Relaxed point defects in ZrSn2O6 (P-31m)

Each is one defect in a periodic cell, named by the atoms that it adds and removes. Nearby atoms may have rearranged, and its site needn't be the most stable one. Unless it was free, the lattice is the bulk crystal's, which may come from another functional.

One Zr vacancy (O48Sn16Zr7, charge -4), loosely relaxed in r2SCAN:
71
Lattice="10.5329 0 0 5.2665 9.1218 0 2.6332 -4.5609 9.158" pbc="T T T"
Zr 5.269 0.001 0
Zr 2.635 4.561 0
Zr 7.902 4.561 0.001
O 1.991 -0.007 1.18
O 6.976 0.005 1.223
O 4.434 1.548 1.191
O 9.544 1.716 1.19
O 6.985 3.064 1.195
O 12.309 3.084 1.223
O 4.389 4.516 1.197
O 9.657 4.607 1.195
O 7.05 6.038 1.227
O 12.246 6.058 1.192
O 14.814 7.399 1.18
O 9.698 7.58 1.196
Sn 2.634 1.501 2.247
Sn 13.185 7.594 2.248
Sn 7.92 1.533 2.266
Sn 5.268 3.045 2.318
Sn 10.515 3.031 2.267
Sn 5.254 6.09 2.265
Sn 10.531 6.084 2.319
Sn 7.903 7.618 2.266
O 6.186 -1.532 3.398
O 11.426 -1.543 3.397
O 3.564 0.015 3.435
O 8.769 -0.009 3.394
O 11.426 1.525 3.394
O 6.186 1.555 3.402
O 14.036 3 3.398
O 8.755 3.083 3.448
O 11.363 4.544 3.402
O 6.108 4.581 3.412
O 14.008 6.045 3.435
O 8.781 6.124 3.412
Zr 10.535 -0.001 4.54
Zr 5.272 0.003 4.579
Zr 7.901 4.562 4.619
Zr 13.164 4.559 4.578
O 9.655 -1.563 5.747
O 4.428 -1.483 5.722
O 12.328 -0.02 5.746
O 9.682 1.479 5.71
O 14.872 4.547 5.722
O 7.073 0.019 5.755
O 4.4 1.562 5.761
O 7.011 3.036 5.764
O 12.251 3.007 5.755
O 9.668 4.57 5.764
O 7.011 6.104 5.761
O 12.251 6.094 5.76
Sn 7.905 -1.52 6.839
Sn 13.166 1.516 6.839
Sn 10.535 -3.056 6.892
Sn 5.251 -3.031 6.91
Sn 13.182 -1.529 6.892
Sn 7.921 1.53 6.891
Sn 10.518 3.028 6.892
Sn 15.803 3.06 6.911
O 11.387 -1.475 7.932
O 6.127 1.478 7.935
O 11.461 4.557 7.934
O 8.739 -3.018 7.96
O 3.622 -2.836 7.978
O 6.19 -1.495 7.966
O 8.78 -0.045 7.964
O 14.047 0.046 7.961
O 11.452 1.497 7.964
O 8.892 2.846 7.967
O 14.002 3.014 7.966
O 16.445 4.569 7.979

One Zr vacancy (O48Sn16Zr7, charge -3, atomic moments summing to 0.8 μB), loosely relaxed in r2SCAN:
71
Lattice="10.5329 0 0 5.2665 9.1218 0 2.6332 -4.5609 9.158" pbc="T T T"
Zr 5.268 0.001 0
Zr 2.635 4.562 0
Zr 7.902 4.562 0
O 1.981 -0.007 1.171
O 6.986 0.004 1.213
O 4.426 1.545 1.191
O 9.551 1.705 1.175
O 6.989 3.06 1.195
O 12.306 3.074 1.212
O 4.391 4.523 1.198
O 9.658 4.601 1.195
O 7.044 6.047 1.217
O 12.252 6.062 1.191
O 14.818 7.406 1.173
O 9.69 7.582 1.197
Sn 2.637 1.508 2.257
Sn 7.914 1.532 2.271
Sn 5.269 3.044 2.316
Sn 10.519 3.036 2.271
Sn 5.259 6.085 2.273
Sn 10.532 6.082 2.316
Sn 7.904 7.612 2.274
Sn 13.178 7.594 2.257
O 6.179 -1.531 3.396
O 11.422 -1.536 3.386
O 3.553 0.012 3.43
O 8.777 -0.008 3.378
O 11.422 1.519 3.379
O 6.181 1.55 3.402
O 14.039 3.007 3.397
O 8.76 3.075 3.444
O 11.369 4.545 3.402
O 6.114 4.578 3.411
O 8.781 6.117 3.412
O 14.016 6.053 3.43
Zr 10.535 0.002 4.549
Zr 5.268 0 4.579
Zr 7.902 4.56 4.609
Zr 13.168 4.562 4.579
O 9.655 -1.555 5.747
O 4.421 -1.492 5.729
O 12.322 -0.016 5.747
O 9.677 1.487 5.714
O 14.884 4.55 5.729
O 7.067 0.017 5.756
O 4.397 1.555 5.761
O 7.014 3.043 5.779
O 12.255 3.011 5.756
O 9.66 4.57 5.779
O 7.014 6.098 5.772
O 12.258 6.093 5.762
Sn 7.904 -1.52 6.842
Sn 13.167 1.518 6.842
Sn 5.259 -3.033 6.901
Sn 10.533 -3.049 6.884
Sn 13.178 -1.523 6.885
Sn 7.918 1.526 6.886
Sn 10.523 3.029 6.887
Sn 15.799 3.053 6.901
O 11.393 -1.485 7.942
O 6.131 1.488 7.946
O 11.45 4.558 7.945
O 8.747 -3.02 7.961
O 3.618 -2.845 7.986
O 6.184 -1.501 7.967
O 8.779 -0.039 7.964
O 14.045 0.039 7.961
O 11.447 1.502 7.964
O 8.887 2.856 7.979
O 14.01 3.017 7.967
O 16.455 4.568 7.986

One Sn vacancy (O48Sn15Zr8, charge -4), loosely relaxed in r2SCAN:
71
Lattice="10.5329 0 0 5.2665 9.1218 0 2.6332 -4.5609 9.158" pbc="T T T"
Zr 10.519 0.037 0.044
Zr 13.143 4.527 0.048
Zr 7.945 4.556 0.042
Zr 5.267 0.002 0.061
O 9.625 1.365 1.09
O 12.445 3.083 1.087
O 9.544 4.676 1.082
O 1.79 -0.005 1.173
O 7.027 0.043 1.206
O 4.349 1.5 1.204
O 7.008 3.019 1.176
O 4.437 4.55 1.189
O 7.012 6.126 1.189
O 12.281 6.11 1.176
O 9.696 7.574 1.205
O 14.896 7.566 1.186
Sn 2.467 1.617 2.288
Sn 8.075 1.62 2.289
Sn 5.271 2.995 2.288
Sn 10.536 5.886 2.289
Sn 5.27 6.082 2.288
Sn 7.944 7.627 2.289
Sn 13.13 7.626 2.289
O 11.445 -1.553 3.387
O 6.109 -1.546 3.373
O 3.51 0.047 3.372
O 8.754 -0.004 3.4
O 6.186 1.501 3.37
O 14.066 3.018 3.399
O 6.103 4.554 3.39
O 8.791 6.111 3.402
O 14.06 6.125 3.387
O 11.456 1.364 3.493
O 8.63 3.091 3.485
O 11.526 4.671 3.489
Zr 5.271 -0.004 4.515
Zr 10.554 0.04 4.533
Zr 7.927 4.527 4.532
Zr 13.126 4.555 4.527
O 7.029 -0.002 5.741
O 9.651 -1.562 5.777
O 4.387 -1.522 5.767
O 12.311 -0.024 5.799
O 4.377 1.524 5.758
O 9.633 1.53 5.758
O 6.994 3.029 5.772
O 12.29 3.023 5.772
O 9.686 4.583 5.772
O 14.948 4.557 5.777
O 7.01 6.103 5.789
O 12.307 6.107 5.79
Sn 10.526 3.045 6.845
Sn 10.532 -3.056 6.875
Sn 5.292 -3.028 6.867
Sn 7.921 -1.51 6.866
Sn 13.168 -1.531 6.889
Sn 7.888 1.524 6.858
Sn 13.161 1.516 6.867
Sn 15.792 3.035 6.866
O 6.178 -1.52 7.944
O 11.402 1.55 7.935
O 8.792 3.016 7.944
O 3.548 -3.027 7.962
O 8.781 -3.036 7.993
O 11.41 -1.548 7.977
O 8.741 0.014 7.956
O 14.03 0.009 7.962
O 6.155 1.543 7.956
O 14.043 3.027 7.975
O 16.655 4.539 7.961
O 11.409 4.558 7.967

One Sn vacancy (O48Sn15Zr8, charge -3, atomic moments summing to 0.8 μB), relaxed in r2SCAN:
71
Lattice="10.5329 0 0 5.2665 9.1218 0 2.6332 -4.5609 9.158" pbc="T T T"
Zr 10.537 0.014 0.037
Zr 13.153 4.543 0.04
Zr 7.93 4.562 0.038
Zr 5.262 -0.001 0.06
O 9.628 1.366 1.092
O 12.434 3.085 1.092
O 9.545 4.658 1.095
O 1.791 -0.001 1.175
O 7.029 0.041 1.201
O 4.348 1.502 1.203
O 7.011 3.017 1.179
O 4.438 4.551 1.188
O 7.013 6.127 1.188
O 12.282 6.105 1.178
O 9.694 7.57 1.202
O 14.897 7.568 1.185
Sn 2.477 1.613 2.29
Sn 8.06 1.61 2.288
Sn 5.27 2.994 2.288
Sn 10.537 5.897 2.286
Sn 5.271 6.082 2.288
Sn 7.944 7.626 2.288
Sn 13.13 7.625 2.288
O 11.446 -1.552 3.388
O 6.109 -1.549 3.373
O 3.506 0.046 3.374
O 8.754 0 3.398
O 6.186 1.503 3.375
O 14.062 3.021 3.398
O 6.105 4.554 3.39
O 8.795 6.11 3.4
O 14.061 6.125 3.388
O 11.443 1.374 3.481
O 8.633 3.092 3.484
O 11.522 4.661 3.484
Zr 5.265 -0.006 4.515
Zr 10.552 0.024 4.537
Zr 7.916 4.556 4.539
Zr 13.145 4.555 4.536
O 7.031 -0.002 5.741
O 9.633 1.535 5.749
O 9.651 -1.56 5.78
O 4.386 -1.523 5.77
O 12.306 -0.022 5.799
O 4.378 1.522 5.759
O 7 3.038 5.771
O 12.29 3.019 5.763
O 9.685 4.585 5.768
O 14.951 4.558 5.779
O 7.01 6.107 5.794
O 12.306 6.102 5.785
Sn 10.531 3.046 6.841
Sn 10.531 -3.053 6.878
Sn 5.292 -3.027 6.867
Sn 7.917 -1.512 6.866
Sn 13.171 -1.528 6.893
Sn 7.889 1.522 6.855
Sn 13.163 1.517 6.867
Sn 15.787 3.032 6.866
O 6.173 -1.518 7.948
O 11.402 1.544 7.936
O 8.795 3.014 7.94
O 3.548 -3.029 7.967
O 8.781 -3.034 7.993
O 11.413 -1.55 7.985
O 8.743 0.014 7.953
O 14.026 0.01 7.971
O 6.158 1.546 7.955
O 14.042 3.028 7.975
O 16.665 4.54 7.961
O 11.408 4.558 7.964

One interstitial O atom (O49Sn16Zr8, charge -2), loosely relaxed in r2SCAN:
73
Lattice="10.5329 0 0 5.2665 9.1218 0 2.6332 -4.5609 9.158" pbc="T T T"
Zr 0.172 0 0.144
Zr 4.992 -0.008 0.056
O 2.72 0.004 0.751
O 9.631 1.616 1.14
O 14.877 7.507 1.12
O 6.979 0.005 1.181
O 4.478 1.64 1.204
O 12.272 3.009 1.179
O 7.043 3.086 1.185
O 4.416 4.562 1.184
O 9.679 4.568 1.207
O 12.303 6.032 1.198
O 7.007 6.122 1.173
O 9.747 7.475 1.219
O 11.404 -0.032 2.107
Sn 2.618 1.483 2.245
Sn 7.896 1.519 2.226
Sn 7.892 7.645 2.25
Sn 13.149 7.606 2.228
Sn 5.294 3.063 2.314
Sn 10.527 3.057 2.323
Sn 5.262 6.081 2.294
Sn 10.56 6.06 2.357
O 8.796 -0.006 3.337
O 6.174 -1.508 3.407
O 3.518 0.013 3.414
O 6.187 1.542 3.407
O 8.747 3.037 3.386
O 14.063 3.028 3.375
O 6.122 4.549 3.404
O 11.427 4.571 3.423
O 8.777 6.096 3.392
O 14.04 6.097 3.375
O 11.493 1.797 3.592
O 16.789 7.28 3.615
Zr 10.68 -0.031 4.302
Zr 5.293 0.038 4.577
Zr 13.231 4.55 4.587
Zr 7.873 4.584 4.578
O 4.386 -1.517 5.742
O 12.344 -0.005 5.738
O 9.655 1.506 5.704
O 12.366 3.016 5.735
O 9.667 4.569 5.698
O 12.31 6.143 5.68
O 9.712 -1.538 5.759
O 7.055 0.01 5.763
O 4.444 1.547 5.801
O 7.016 3.051 5.804
O 14.971 4.553 5.806
O 7.055 6.036 5.867
Sn 10.554 3.01 6.733
Sn 5.292 -3.028 6.787
Sn 7.959 -1.518 6.828
Sn 7.938 1.531 6.849
Sn 10.541 -3.038 6.942
Sn 13.181 -1.526 6.876
Sn 13.203 1.522 6.865
Sn 15.826 3.066 6.987
O 11.534 4.548 7.665
O 6.177 -1.54 7.935
O 11.432 1.551 7.94
O 3.591 -3.031 7.986
O 8.763 -3.029 7.983
O 11.442 -1.492 7.988
O 8.794 0.016 7.969
O 14.057 -0.011 7.971
O 6.187 1.496 7.982
O 14.043 3.021 8.012
O 8.851 3.052 7.957
O 16.724 4.577 8.066
Zr 10.559 0.033 9.15
Zr 5.3 -0.026 9.157

One interstitial O atom (O49Sn16Zr8, charge -1, atomic moments summing to 0.9 μB), loosely relaxed in r2SCAN:
73
Lattice="10.5329 0 0 5.2665 9.1218 0 2.6332 -4.5609 9.158" pbc="T T T"
Zr 0.108 0.033 0.123
O 2.181 -0.244 0.762
O 9.564 1.677 1.1
O 7.054 -0.009 1.177
O 4.364 1.511 1.193
O 6.992 3.026 1.164
O 12.284 3.007 1.189
O 4.409 4.536 1.186
O 9.694 4.584 1.181
O 7.035 6.025 1.187
O 12.343 6.08 1.175
O 14.956 7.548 1.176
O 9.737 7.569 1.187
O 11.352 0.364 2.168
Sn 2.585 1.497 2.308
Sn 7.899 1.532 2.262
Sn 5.258 3.007 2.282
Sn 10.527 3.072 2.309
Sn 5.29 6.037 2.299
Sn 10.592 6.09 2.284
Sn 7.942 7.544 2.262
Sn 13.21 7.601 2.277
O 6.196 -1.507 3.388
O 3.485 -0.019 3.372
O 8.812 0.019 3.357
O 6.16 1.508 3.377
O 8.756 3.047 3.382
O 14.063 3.008 3.39
O 6.139 4.507 3.395
O 11.441 4.61 3.384
O 8.838 6.072 3.386
O 14.069 6.079 3.389
O 11.522 -1.728 3.479
O 11.457 1.915 3.728
Zr 10.667 0.046 4.4
Zr 5.285 0.004 4.577
Zr 13.192 4.539 4.58
Zr 7.911 4.561 4.577
O 9.713 -1.521 5.725
O 7.051 0.002 5.74
O 12.358 0.008 5.735
O 9.681 1.502 5.75
O 9.698 4.558 5.749
O 12.314 6.102 5.732
O 4.412 -1.534 5.754
O 4.427 1.534 5.776
O 7.034 3.022 5.753
O 12.357 3.078 5.837
O 14.97 4.554 5.77
O 7.074 6.068 5.791
Sn 7.961 -1.517 6.809
Sn 7.936 1.515 6.847
Sn 10.55 3.02 6.848
Sn 5.307 -3.045 6.85
Sn 10.573 -3.038 6.861
Sn 13.199 -1.524 6.862
Sn 13.204 1.524 6.875
Sn 15.85 3.055 6.907
O 6.199 -1.53 7.942
O 11.446 -1.507 7.938
O 8.799 3.025 7.944
O 11.482 4.559 7.899
O 3.573 -3.021 7.988
O 8.811 -3.029 7.955
O 8.79 -0.011 7.958
O 14.064 -0.008 7.968
O 6.183 1.502 7.964
O 11.448 1.524 7.97
O 14.098 3.019 7.996
O 16.72 4.576 7.995
Zr 5.306 -0.019 9.143
Zr 10.555 -0.019 9.142
Zr 13.176 4.563 9.151

One interstitial Zr atom (O48Sn16Zr9, charge +4), loosely relaxed in r2SCAN:
73
Lattice="10.5329 0 0 5.2665 9.1218 0 2.6332 -4.5609 9.158" pbc="T T T"
Zr 10.341 0.084 0.016
Zr 7.857 4.382 0.023
Zr 13.214 4.603 0.072
Zr 7.939 7.64 0.353
O 1.668 0.042 1.121
O 7.036 6.015 1.092
O 9.778 7.684 1.091
O 7.136 0.01 1.154
O 4.39 1.508 1.176
O 9.639 1.621 1.161
O 6.967 2.985 1.18
O 12.322 3.02 1.171
O 4.438 4.633 1.189
O 9.623 4.595 1.196
O 12.247 6.093 1.209
O 14.954 7.628 1.207
Sn 2.634 1.443 2.286
Sn 7.912 1.543 2.273
Sn 5.209 3.076 2.272
Sn 10.602 3.097 2.272
Sn 5.366 6.151 2.293
Sn 10.456 6.151 2.301
Sn 13.157 7.559 2.283
O 6.131 -1.484 3.391
O 8.697 0.007 3.373
O 11.403 1.514 3.371
O 6.192 1.629 3.395
O 8.84 3.002 3.386
O 14.025 3.015 3.363
O 6.168 4.587 3.363
O 11.388 4.619 3.391
O 8.737 6.041 3.429
O 14.118 6.119 3.382
O 11.387 -1.445 3.456
O 3.606 0.046 3.455
Sn 2.666 -1.481 4.296
Zr 10.347 0.083 4.523
Zr 7.879 4.374 4.529
Zr 13.204 4.602 4.49
Zr 5.463 0.155 4.582
O 4.246 -1.482 5.746
O 9.618 -1.477 5.719
O 9.563 1.543 5.749
O 12.351 2.98 5.654
O 9.647 4.63 5.708
O 14.986 4.562 5.67
O 7.135 6.234 5.696
O 12.355 -0.106 5.766
O 7.087 0.065 5.81
O 4.418 1.527 5.792
O 7.069 3.015 5.837
O 12.266 6.073 5.78
Sn 10.57 3.07 6.526
Sn 10.541 -3.004 6.682
Sn 5.264 -3.034 6.86
Sn 7.879 -1.508 6.852
Sn 13.19 1.549 6.862
Sn 15.801 3.064 6.85
Sn 7.917 1.544 7.024
Sn 13.204 -1.485 7.217
O 8.849 -2.979 7.896
O 6.106 -1.506 7.924
O 14.055 3.092 7.921
O 16.664 4.648 7.861
O 3.561 -3.069 8.015
O 11.369 -1.595 7.968
O 8.774 -0.023 7.989
O 6.159 1.611 8.04
O 11.349 1.637 7.951
O 8.936 3.085 8.02
O 11.367 4.45 7.976
O 14.009 0.111 8.075
Zr 8.119 -4.435 9.122

One interstitial Sn atom (O48Sn17Zr8, charge +4), loosely relaxed in r2SCAN:
73
Lattice="10.5329 0 0 5.2665 9.1218 0 2.6332 -4.5609 9.158" pbc="T T T"
Zr 10.345 0.094 0.031
Zr 7.859 4.384 0.036
Zr 13.211 4.602 0.077
Sn 7.936 7.635 0.272
O 1.679 0.011 1.122
O 7.062 6.043 1.097
O 9.735 7.684 1.096
O 7.129 0.009 1.16
O 4.396 1.51 1.175
O 9.64 1.622 1.167
O 6.967 2.989 1.184
O 12.323 3.012 1.169
O 4.445 4.641 1.184
O 9.624 4.586 1.196
O 12.235 6.097 1.204
O 14.947 7.634 1.205
Sn 2.637 1.419 2.269
Sn 7.911 1.543 2.28
Sn 5.202 3.08 2.274
Sn 10.611 3.101 2.281
Sn 5.383 6.167 2.28
Sn 10.436 6.156 2.291
Sn 13.155 7.553 2.286
O 6.124 -1.484 3.385
O 8.691 0.004 3.376
O 11.403 1.505 3.364
O 6.191 1.636 3.4
O 8.843 3.003 3.391
O 14.015 3.01 3.355
O 6.168 4.593 3.353
O 11.392 4.628 3.389
O 8.737 6.034 3.439
O 14.127 6.117 3.376
O 11.383 -1.442 3.465
O 3.61 0.051 3.466
Sn 2.667 -1.482 4.288
Zr 10.345 0.079 4.523
Zr 7.873 4.378 4.527
Zr 13.21 4.603 4.482
Zr 5.465 0.153 4.583
O 12.358 2.976 5.643
O 4.243 -1.478 5.747
O 9.613 -1.48 5.723
O 9.563 1.538 5.748
O 9.644 4.634 5.703
O 14.993 4.56 5.671
O 7.131 6.239 5.697
O 12.354 -0.098 5.769
O 7.088 0.06 5.815
O 4.429 1.531 5.795
O 12.263 6.064 5.789
O 7.084 3.016 5.851
Sn 10.573 3.073 6.502
Sn 10.54 -3.003 6.686
Sn 5.253 -3.03 6.857
Sn 7.877 -1.515 6.859
Sn 13.199 1.554 6.858
Sn 15.811 3.064 6.859
Sn 7.923 1.534 7.03
Sn 13.197 -1.48 7.215
O 8.846 -2.989 7.902
O 6.101 -1.508 7.927
O 14.059 3.093 7.923
O 16.671 4.651 7.867
O 3.554 -3.065 8.014
O 11.364 -1.586 7.971
O 8.776 -0.031 7.995
O 6.165 1.608 8.045
O 11.344 1.651 7.95
O 8.957 3.083 8.02
O 11.362 4.439 7.97
O 14.008 0.114 8.074
Zr 8.116 -4.442 9.133

One interstitial Sn atom (O48Sn17Zr8, charge +2), loosely relaxed in r2SCAN:
73
Lattice="10.5329 0 0 5.2665 9.1218 0 2.6332 -4.5609 9.158" pbc="T T T"
Zr 10.72 9.007 0.003
Zr 15.609 9.015 0.029
O 4.223 1.503 1.107
O 7.016 3.002 1.106
O 4.38 4.617 1.145
O 1.822 0.145 1.163
O 9.659 1.494 1.225
O 12.366 2.92 1.17
O 9.703 4.535 1.168
O 7.061 6.113 1.211
O 9.668 7.602 1.214
O 7.063 -0.064 1.27
O 12.298 6.167 1.252
O 14.851 7.58 1.253
Sn 5.25 3.06 2.121
Sn 10.521 6.063 2.225
Sn 7.893 1.526 2.282
Sn 10.516 3.031 2.303
Sn 5.297 6.096 2.286
Sn 7.931 7.607 2.313
Sn 13.164 7.595 2.493
Sn 2.611 1.53 2.637
O 6.088 1.576 3.269
O 8.741 3.033 3.333
O 6.08 4.522 3.317
O 11.436 -1.475 3.351
O 3.53 -0.025 3.417
O 14.158 3.052 3.39
O 11.427 4.573 3.398
O 14.126 6.075 3.414
O 6.093 -1.598 3.524
O 8.722 0.041 3.479
O 11.358 1.586 3.494
O 8.837 6.075 3.464
Zr 5.316 0.176 4.634
Zr 7.75 4.454 4.569
Zr 13.318 4.534 4.627
Zr 10.497 -0.023 4.677
Sn 10.504 6.085 5.399
O 4.271 -1.139 5.729
O 4.313 1.624 5.745
O 6.952 2.907 5.738
O 9.383 4.213 5.689
O 12.681 6.071 5.71
O 9.661 -1.494 5.841
O 7.026 -0.017 5.83
O 12.263 -0.004 5.799
O 9.68 1.491 5.84
O 12.292 3.071 5.804
O 15.046 4.581 5.772
O 7.042 6.085 5.795
Sn 15.796 3.043 6.85
Sn 10.552 -2.995 6.89
Sn 7.867 -1.547 6.949
Sn 13.217 -1.532 6.894
Sn 7.943 1.508 6.892
Sn 13.118 1.502 6.873
Sn 10.524 3.096 6.899
O 8.806 -3.054 8.043
O 11.464 -1.525 8.001
O 8.748 -0.018 8.026
O 14.027 0.029 8.031
O 6.169 1.589 7.984
O 11.408 1.574 8.007
O 8.768 3.025 8.046
O 14.082 2.974 7.99
O 11.49 4.528 8.05
O 16.607 4.555 7.996
O 3.433 -3.092 8.05
O 6.118 -1.433 8.059
Sn 5.252 -3.048 8.847
Zr 10.546 0.008 9.13
Zr 15.79 0.228 9.157

One interstitial Sn atom (O48Sn17Zr8, charge +1, atomic moments summing to 0.8 μB), loosely relaxed in r2SCAN:
73
Lattice="10.5329 0 0 5.2665 9.1218 0 2.6332 -4.5609 9.158" pbc="T T T"
Zr 10.706 9.004 0.009
Zr 15.621 9.02 0.032
O 4.257 1.503 1.095
O 7.024 3.005 1.102
O 4.379 4.62 1.14
O 1.811 0.12 1.155
O 9.648 1.485 1.219
O 12.359 2.948 1.15
O 9.682 4.554 1.174
O 7.058 6.104 1.214
O 9.671 7.597 1.21
O 7.06 -0.07 1.273
O 12.294 6.164 1.253
O 14.85 7.578 1.252
Sn 5.251 3.053 2.114
Sn 10.518 6.066 2.231
Sn 7.893 1.527 2.276
Sn 10.519 3.032 2.307
Sn 5.293 6.091 2.282
Sn 7.923 7.614 2.316
Sn 13.163 7.593 2.489
Sn 2.603 1.532 2.661
O 6.1 1.578 3.276
O 8.729 3.035 3.331
O 6.083 4.521 3.31
O 11.424 -1.494 3.368
O 3.555 -0.038 3.423
O 14.174 3.072 3.4
O 11.421 4.604 3.434
O 14.123 6.077 3.41
O 6.096 -1.593 3.526
O 8.719 0.037 3.476
O 11.333 1.578 3.534
O 8.834 6.072 3.473
Zr 5.318 0.176 4.63
Zr 7.749 4.458 4.564
Zr 13.314 4.536 4.624
Zr 10.496 -0.03 4.67
Sn 10.514 6.079 5.409
O 4.28 -1.136 5.734
O 4.313 1.626 5.74
O 6.949 2.907 5.73
O 9.375 4.205 5.685
O 12.691 6.077 5.707
O 9.662 -1.494 5.849
O 7.036 -0.017 5.821
O 12.266 -0.011 5.798
O 9.679 1.487 5.842
O 12.287 3.072 5.803
O 15.052 4.582 5.766
O 7.041 6.087 5.791
Sn 15.796 3.044 6.844
Sn 10.555 -2.999 6.895
Sn 13.224 -1.533 6.894
Sn 7.938 1.508 6.887
Sn 13.119 1.504 6.865
Sn 10.517 3.098 6.899
Sn 7.874 -1.551 6.959
O 3.426 -3.099 8.034
O 8.817 -3.061 8.048
O 11.467 -1.522 8.001
O 6.124 -1.423 8.044
O 8.75 -0.01 8.03
O 14.019 0.042 8.028
O 6.164 1.584 7.977
O 11.407 1.575 8.001
O 8.764 3.017 8.042
O 14.083 2.979 7.982
O 11.491 4.525 8.039
O 16.615 4.545 7.995
Sn 5.253 -3.039 8.855
Zr 10.55 0.013 9.133
Zr 15.784 0.22 9.156

O in place of one Zr atom (O49Sn16Zr7, charge +2, atomic moments summing to 3.3 μB), loosely relaxed in r2SCAN:
72
Lattice="10.5329 0 0 5.2665 9.1218 0 2.6332 -4.5609 9.158" pbc="T T T"
Zr 13.148 4.534 0.007
Zr 10.557 9.105 0.004
O 9.739 1.739 0.811
O 1.991 0.008 1.082
O 7.013 6.098 1.129
O 14.84 7.474 1.074
O 7.005 -0.029 1.22
O 4.414 1.502 1.218
O 7.048 2.986 1.177
O 12.348 3.039 1.244
O 4.416 4.515 1.18
O 9.675 4.547 1.193
O 12.26 6.051 1.194
O 9.657 7.566 1.203
Sn 7.86 1.479 2.28
Sn 5.288 3.019 2.289
Sn 10.604 3.085 2.31
Sn 5.272 6.034 2.256
Sn 10.528 6.067 2.308
Sn 7.926 7.558 2.297
Sn 13.128 7.55 2.29
Sn 2.703 1.519 2.354
O 8.856 -0.019 3.215
O 11.392 1.443 3.248
O 11.385 -1.499 3.255
O 8.829 2.944 3.326
O 6.146 -1.548 3.426
O 3.507 -0.045 3.445
O 6.164 1.517 3.434
O 14.094 3.013 3.432
O 6.174 4.545 3.379
O 8.77 6.047 3.412
O 14.067 6.08 3.387
O 11.374 4.571 3.453
Zr 5.266 -0.008 4.595
Zr 10.513 -0.016 4.575
Zr 7.881 4.536 4.595
Zr 13.207 4.567 4.59
O 9.634 -1.548 5.718
O 12.297 0.043 5.685
O 9.644 1.506 5.725
O 12.28 3.007 5.739
O 14.931 4.527 5.726
O 4.347 -1.623 5.83
O 7.04 -0.033 5.766
O 4.446 1.519 5.81
O 7.03 6.061 5.781
O 12.273 6.061 5.776
O 7.073 3.035 5.851
O 9.577 4.532 5.924
Sn 13.094 -1.464 6.796
Sn 5.294 -3.085 6.889
Sn 10.491 -3.065 6.852
Sn 7.889 -1.548 6.875
Sn 7.897 1.463 6.874
Sn 13.201 1.527 6.855
Sn 10.572 2.987 6.856
Sn 15.823 3.056 6.94
O 11.364 -1.487 7.881
O 14.022 -0.016 7.948
O 8.732 -3.039 7.968
O 6.115 -1.566 7.98
O 8.771 -0.036 7.967
O 11.442 1.494 7.951
O 14.025 3.018 7.98
O 11.353 4.531 8.025
O 16.423 4.607 8.044
O 6.188 1.535 8.051
O 8.857 2.905 8.054
O 3.379 -2.822 8.268
O 13.11 -3.623 9.109
Zr 10.559 -0.018 9.135

O in place of one Zr atom (O49Sn16Zr7, charge -2, atomic moments summing to 1.8 μB), loosely relaxed in r2SCAN:
72
Lattice="10.5329 0 0 5.2665 9.1218 0 2.6332 -4.5609 9.158" pbc="T T T"
O 10.242 0.508 0.531
O 9.652 1.529 1.022
O 1.974 -0.003 1.162
O 7.008 0.015 1.221
O 4.438 1.544 1.181
O 7.044 2.993 1.206
O 12.283 3.059 1.221
O 4.4 4.527 1.172
O 9.686 4.518 1.207
O 7.056 6.022 1.212
O 12.244 6.05 1.182
O 14.817 7.415 1.159
O 9.679 7.574 1.172
Sn 2.66 1.493 2.247
Sn 13.177 7.566 2.245
Sn 5.254 3.059 2.294
Sn 5.261 6.087 2.252
Sn 10.524 6.102 2.294
Sn 7.899 7.608 2.253
Sn 7.809 1.497 2.37
Sn 10.6 3.108 2.371
O 8.803 0.009 3.322
O 11.392 1.504 3.324
O 8.817 2.973 3.348
O 6.182 -1.517 3.381
O 11.425 -1.545 3.376
O 3.544 -0.004 3.424
O 6.11 1.575 3.443
O 14.024 3.01 3.381
O 6.129 4.569 3.384
O 11.38 4.618 3.444
O 8.779 6.099 3.385
O 14.031 6.052 3.422
Zr 5.247 -0.019 4.597
Zr 10.55 -0.028 4.574
Zr 7.886 4.584 4.628
Zr 13.193 4.568 4.596
O 9.661 -1.563 5.742
O 4.411 -1.513 5.719
O 7.083 0.015 5.74
O 12.323 -0.028 5.742
O 9.688 1.464 5.697
O 7.03 3.034 5.742
O 12.246 2.995 5.74
O 14.903 4.546 5.718
O 9.657 4.551 5.743
O 7.019 6.086 5.742
O 4.395 1.555 5.758
O 12.256 6.094 5.758
Sn 7.895 -1.524 6.837
Sn 13.172 1.521 6.837
Sn 5.252 -3.051 6.898
Sn 10.53 -3.062 6.881
Sn 13.186 -1.53 6.882
Sn 7.928 1.521 6.884
Sn 10.519 3.016 6.884
Sn 15.815 3.048 6.897
O 8.744 -3.021 7.95
O 14.045 0.038 7.949
O 6.13 1.469 7.925
O 11.464 4.547 7.924
O 3.611 -2.856 7.971
O 6.174 -1.507 7.957
O 11.411 -1.521 7.958
O 8.792 -0.061 7.962
O 11.455 1.476 7.962
O 8.891 2.845 7.962
O 14.016 3.02 7.958
O 16.461 4.566 7.97
Zr 5.265 -0.003 9.126
Zr 10.526 0.012 9.133
Zr 13.171 4.561 9.126
